Relaxed crystal structures

AlPO4·H2O (P1), relaxed in r2SCAN:
{"group": "P1", "cell": {"a": 5.588, "b": 5.383, "c": 5, "alpha": 57.44, "beta": 90.65, "gamma": 122.42}, "sites": [["Al", "1a", 0.0227, 0.0438, 0.95], ["P", "1a", 0.314, 0.6374, 0.0954], ["O", "1a", 0.1139, 0.3606, 0.0311], ["O", "1a", 0.6509, 0.8236, 0.9396], ["O", "1a", 0.2847, 0.9563, 0.9093], ["O", "1a", 0.2115, 0.4455, 0.479], ["O", "1a", 0.8506, 0.6414, 0.4416], ["H", "1a", 0.6348, 0.4125, 0.5818], ["H", "1a", -0.0254, 0.5593, 0.5135]]}

Al2(HPO4)(H2PO4)(PO4) (P1), relaxed in r2SCAN:
{"group": "P1", "cell": {"a": 4.926, "b": 5.102, "c": 12.604, "alpha": 75.04, "beta": 100.39, "gamma": 118.12}, "sites": [["P", "1a", 0, 0, 0], ["P", "1a", 0.6679, 0.1934, 0.3437], ["P", "1a", 0.4332, 0.3949, 0.6822], ["Al", "1a", -0.0197, 0.8927, 0.2589], ["Al", "1a", 0.7427, 0.0945, 0.5971], ["O", "1a", 0.0577, 0.9442, 0.1247], ["O", "1a", 0.0122, 0.3232, 0.9664], ["O", "1a", 0.2345, 0.9761, 0.9468], ["O", "1a", 0.6713, 0.7644, 0.9647], ["O", "1a", 0.809, 0.1427, 0.4612], ["O", "1a", 0.7148, 0.5208, 0.307], ["O", "1a", 0.8258, 0.131, 0.2662], ["O", "1a", 0.3229, -0.0213, 0.3417], ["O", "1a", 0.5647, 0.3296, 0.8013], ["O", "1a", 0.4837, 0.7234, 0.6491], ["O", "1a", 0.5975, 0.3412, 0.6041], ["O", "1a", 0.0887, 0.1821, 0.6772], ["H", "1a", 0.4019, 0.1818, 0.8628], ["H", "1a", 0.8904, 0.3616, 0.8993], ["H", "1a", 0.4956, 0.7969, 0.9733]]}

Al2(HPO4)(H2PO4)(PO4) (P1), relaxed in r2SCAN:
{"group": "P1", "cell": {"a": 5.109, "b": 5.151, "c": 10.322, "alpha": 100.78, "beta": 101.49, "gamma": 88.46}, "sites": [["P", "1a", 0, 0, 0], ["P", "1a", 0.6045, 0.6335, 0.3029], ["P", "1a", 0.3685, 0.255, 0.6507], ["Al", "1a", 0.8019, 0.1931, 0.4722], ["Al", "1a", 0.4359, 0.8169, 0.8289], ["O", "1a", -0.04, 0.3035, 0.003], ["O", "1a", 1, 0.9381, 0.1381], ["O", "1a", 0.267, 0.9387, 0.9576], ["O", "1a", 0.7769, -0.1522, 0.8937], ["O", "1a", 0.671, 0.6229, 0.1618], ["O", "1a", 0.3006, 0.6703, 0.2929], ["O", "1a", 0.7614, 0.8582, 0.4025], ["O", "1a", 0.6719, 0.3712, 0.3468], ["O", "1a", 0.6328, 0.2709, 0.6044], ["O", "1a", 0.1381, 0.2669, 0.5321], ["O", "1a", 0.3543, 0.4861, 0.7654], ["O", "1a", 0.3487, -0.0051, 0.699], ["H", "1a", -0.1568, 0.387, 0.0631], ["H", "1a", 0.8014, 0.7724, 0.1525], ["H", "1a", 0.2079, 0.7862, 0.2297]]}

Al2(HPO4)(H2PO4)(PO4) (P1), relaxed in r2SCAN:
{"group": "P1", "cell": {"a": 5.221, "b": 5.195, "c": 10.845, "alpha": 80.13, "beta": 100.76, "gamma": 91.23}, "sites": [["P", "1a", 0, 0, 0], ["P", "1a", 0.7131, 0.2587, 0.3273], ["P", "1a", 0.3767, 0.6496, 0.6629], ["Al", "1a", 0.8099, 0.7081, 0.4936], ["Al", "1a", 0.4429, 0.0886, 0.8334], ["O", "1a", 0.0962, 0.0889, 0.1263], ["O", "1a", 0.0088, 0.6941, 0.0174], ["O", "1a", 0.1672, 0.0918, 0.9006], ["O", "1a", 0.7194, 0.0979, 0.9496], ["O", "1a", 0.8099, 0.3607, 0.2023], ["O", "1a", 0.4114, 0.2777, 0.3023], ["O", "1a", 0.8095, 0.4257, 0.4279], ["O", "1a", 0.8088, 0.9775, 0.3729], ["O", "1a", 0.4623, 0.8051, 0.7703], ["O", "1a", 0.5318, 0.7341, 0.5567], ["O", "1a", 0.4261, 0.3589, 0.7129], ["O", "1a", 0.087, 0.7021, 0.6101], ["H", "1a", 0.9274, 0.2274, 0.1694], ["H", "1a", 0.9277, 0.607, 0.0874], ["H", "1a", 0.3183, 0.196, 0.2301]]}

Al2(HPO4)(H2PO4)(PO4) (P1), relaxed in r2SCAN:
{"group": "P1", "cell": {"a": 5.089, "b": 7.43, "c": 8.249, "alpha": 120.95, "beta": 96.76, "gamma": 92.38}, "sites": [["P", "1a", 0, 0, 0], ["P", "1a", 0.7438, 0.6408, 0.2754], ["P", "1a", 0.2527, 0.3657, 0.6668], ["Al", "1a", 0.2552, 0.8997, 0.3018], ["Al", "1a", 0.752, 0.5863, 0.6283], ["O", "1a", 0.2046, 0.1741, 0.0245], ["O", "1a", 0.77, 0.1009, 1.115], ["O", "1a", 1.1322, 0.8843, 0.0878], ["O", "1a", -0.1103, 0.8496, 0.7891], ["O", "1a", 1.0328, 0.7401, 0.3343], ["O", "1a", 0.5589, 0.7985, 0.2805], ["O", "1a", 0.6805, 0.5633, 0.4065], ["O", "1a", 0.7096, 0.4444, 0.0686], ["O", "1a", 0.4557, 0.5414, 0.693], ["O", "1a", -0.029, 0.4139, 0.6269], ["O", "1a", 0.2886, 0.3535, 0.8457], ["O", "1a", 0.2971, 0.1572, 0.4907], ["H", "1a", 0.1948, 0.2278, 0.9335], ["H", "1a", 0.7013, 0.2122, 0.0979], ["H", "1a", 0.5362, 0.4175, 0.973]]}
